Relaxed point defects in InY3O6 (Ia-3)

Each is one defect in a periodic cell, named by the atoms that it adds and removes. Nearby atoms may have rearranged, and its site needn't be the most stable one. Unless it was free, the lattice is the bulk crystal's, which may come from another functional.

One In vacancy (In7O48Y24, net moment 1 μB), relaxed in r2SCAN:
79
Lattice="0 0 -10.5074 0 10.5074 0 10.5074 10.5074 -10.5074" pbc="T T T"
O 9.382 12.091 -19.746
O 9.254 16.969 -19.338
Y 10.122 10.459 -18.436
In 7.928 13.125 -18.392
In 7.905 18.363 -18.37
O 9.149 14.568 -17.367
O 9.355 19.379 -17.024
O 9.015 11.74 -16.919
O 6.894 17.027 -16.904
Y 10.483 13.203 -16.016
Y 7.922 10.145 -15.755
Y 7.862 15.408 -15.761
Y 10.498 18.356 -15.39
Y 5.348 13.208 -15.274
O 6.931 11.781 -14.576
O 8.875 17.006 -14.586
O 4.11 6.902 -14.462
O 6.466 8.882 -14.472
O 9.29 14.121 -14.462
O 4.061 11.636 -14.268
O 9.243 9.311 -14.121
O 6.52 14.589 -14.108
Y 4.867 5.253 -13.099
In 2.626 7.838 -13.084
Y 5.656 10.486 -13.105
In 7.902 13.121 -13.085
Y 10.16 15.752 -13.129
In 7.897 18.363 -13.107
O 4.003 9.316 -12.164
O 9.234 11.651 -12.127
O 6.546 16.891 -12.122
O 4.06 14.067 -11.851
O 6.448 12.137 -11.777
O 9.367 17.382 -11.756
O 3.614 6.508 -11.677
O 6.894 9.22 -11.65
O 1.648 11.763 -11.695
O 8.875 14.482 -11.692
Y 5.271 7.817 -10.877
Y 2.582 4.88 -10.465
Y 2.668 10.162 -10.528
Y 7.891 10.878 -10.494
Y 7.934 16.1 -10.462
Y 0.04 7.866 -10.121
Y 5.241 13.177 -10.14
O 3.92 11.589 -9.513
O 0.893 3.917 -9.403
O 1.662 6.586 -9.298
O 8.914 9.246 -9.327
O 6.984 14.479 -9.285
O 4.169 4.33 -9.156
O 6.473 6.898 -9.232
O 4.108 8.78 -9.24
O 1.323 9.406 -8.844
O 6.598 11.682 -8.809
Y 4.962 10.378 -8.04
In 2.653 7.869 -7.879
Y 5.61 15.765 -7.908
Y 0.361 5.241 -7.829
O 2.677 12.182 -7.032
O 4.014 6.472 -6.855
O 6.576 9.322 -6.886
O 1.459 11.64 -6.863
O 1.239 7.007 -6.504
O 6.315 14.047 -6.511
O 3.748 9.37 -6.416
O 1.326 4.189 -6.119
Y 5.293 7.88 -5.591
Y 2.625 5.643 -5.238
Y 2.639 10.703 -5.084
O 3.658 3.971 -4.113
O 1.19 1.557 -3.991
O 1.612 9.188 -4.031
O 1.276 6.444 -3.591
In 2.614 2.633 -2.647
Y 0.335 10.479 -2.574
O 1.271 4.038 -1.729
O 1.176 8.868 -1.252
Y 0.017 2.648 -0.354
